Relaxed point defects in La6IrO12 (R-3)

Each is one defect in a periodic cell, named by the atoms that it adds and removes. Nearby atoms may have rearranged, and its site needn't be the most stable one. Unless it was free, the lattice is the bulk crystal's, which may come from another functional.

One Ir vacancy (Ir5La36O72, net moment 1 μB), relaxed in r2SCAN:
113
Lattice="-10.3079 0 0 15.4619 8.9269 9.9267 -25.7699 8.9269 -9.9267" pbc="T T T"
O -28.07 9.419 -8.798
O -32.16 10.741 -7.646
O -19.343 7.521 -7.205
La -21.496 8.262 -6.779
La -28.236 9.342 -6.504
La -24.966 6.579 -6.378
La -24.218 10.831 -6.357
O -16.821 7.238 -5.931
O -23.709 8.606 -5.944
O -26.568 10.939 -5.925
O -20.202 10.345 -5.567
O -22.304 12.309 -5.538
O -21.763 4.803 -4.408
O -19.023 5.629 -4.372
O -26.815 13.641 -4.41
O -21.144 7.582 -4.342
O -14.667 6.847 -4.028
O -17.624 9.261 -3.975
O -24.402 10.634 -4.035
La -17.041 7.088 -3.492
La -13.095 8.481 -3.486
La -16.303 11.201 -3.496
Ir -20.64 5.99 -3.332
Ir -25.695 14.84 -3.327
La -17.84 3.424 -3.155
La -13.905 4.788 -3.084
La -19.804 9.64 -3.144
La -22.996 12.322 -3.127
La -19.049 13.773 -3.13
O -16.253 5.035 -2.592
O -11.699 10.159 -2.602
O -18.463 11.582 -2.615
O -13.209 2.614 -2.537
O -21.408 13.957 -2.536
O -9.854 4.388 -2.331
O -11.938 6.32 -2.253
O -14.908 13.248 -2.287
O -16.97 15.127 -2.29
O -9.205 7.171 -2.248
O -13.867 8.521 -1.064
O -15.933 10.504 -1.058
O -16.605 7.738 -1.048
O -10.576 1.796 -0.867
O -4.393 0.88 -0.816
O -7.376 3.365 -0.727
O -14.131 4.672 -0.696
O -9.542 9.922 -0.706
O -12.494 12.126 -0.721
O -19.189 13.602 -0.732
La -6.658 1.138 -0.278
La -5.984 5.274 -0.177
La -11.9 9.962 -0.183
La -7.884 11.498 -0.191
O -10.795 16.419 -0.163
La -2.819 2.462 -0.073
La -11.102 13.891 -0.086
Ir -5.154 8.927 0
La -9.514 3.963 0.086
La -17.797 15.392 0.073
O -9.821 1.435 0.163
La -12.732 6.356 0.191
La -8.716 7.892 0.183
La -14.632 12.58 0.177
La -13.958 16.715 0.278
O -1.427 4.252 0.732
O -8.122 5.727 0.721
O -11.074 7.931 0.706
O -6.485 13.182 0.696
O -13.24 14.488 0.727
O -16.223 16.974 0.816
O -10.04 16.058 0.867
O -4.011 10.116 1.048
O -4.683 7.349 1.058
O -6.749 9.333 1.064
O -11.411 10.683 2.248
O -3.646 2.726 2.29
O -5.708 4.606 2.287
O -8.678 11.533 2.253
O -10.762 13.466 2.331
O 0.792 3.897 2.536
O -7.407 15.24 2.537
O -2.153 6.272 2.615
O -8.917 7.695 2.602
O -4.363 12.819 2.592
La -1.567 4.08 3.13
La 2.38 5.532 3.127
La -0.812 8.214 3.144
La -6.711 13.066 3.084
La -2.775 14.43 3.155
Ir 5.079 3.014 3.327
Ir 0.024 11.864 3.332
La -4.313 6.653 3.496
La -7.521 9.373 3.486
La -3.575 10.766 3.492
O 3.786 7.219 4.035
O -2.992 8.593 3.975
O -5.949 11.007 4.028
O 0.528 10.271 4.342
O 6.199 4.213 4.41
O -1.592 12.225 4.372
O 1.147 13.051 4.408
O 1.688 5.545 5.538
O -0.413 7.509 5.567
O 5.952 6.915 5.925
O 3.093 9.248 5.944
O -3.795 10.616 5.931
La 3.602 7.023 6.357
La 4.35 11.275 6.378
La 7.62 8.512 6.504
La 0.88 9.592 6.779
O -1.273 10.332 7.205
O 11.544 7.112 7.646
O 7.455 8.435 8.798
